Relaxed crystal structures

FeCo2 (P4/mmm), relaxed in OFR2:
{"group": "P4/mmm", "cell": {"a": 2.8, "c": 8.422}, "sites": [["Fe", "2g", 0, 0, 0.3315], ["Co", "1a", 0, 0, 0], ["Co", "1d", 0.5, 0.5, 0.5], ["Co", "2h", 0.5, 0.5, 0.1675]]}

Co2ZrSn (P4/mmm), relaxed in r2SCAN:
{"group": "P4/mmm", "cell": {"a": 3.252, "c": 6.109}, "sites": [["Zr", "1a", 0, 0, 0], ["Sn", "1b", 0, 0, 0.5], ["Co", "2h", 0.5, 0.5, 0.2425]]}
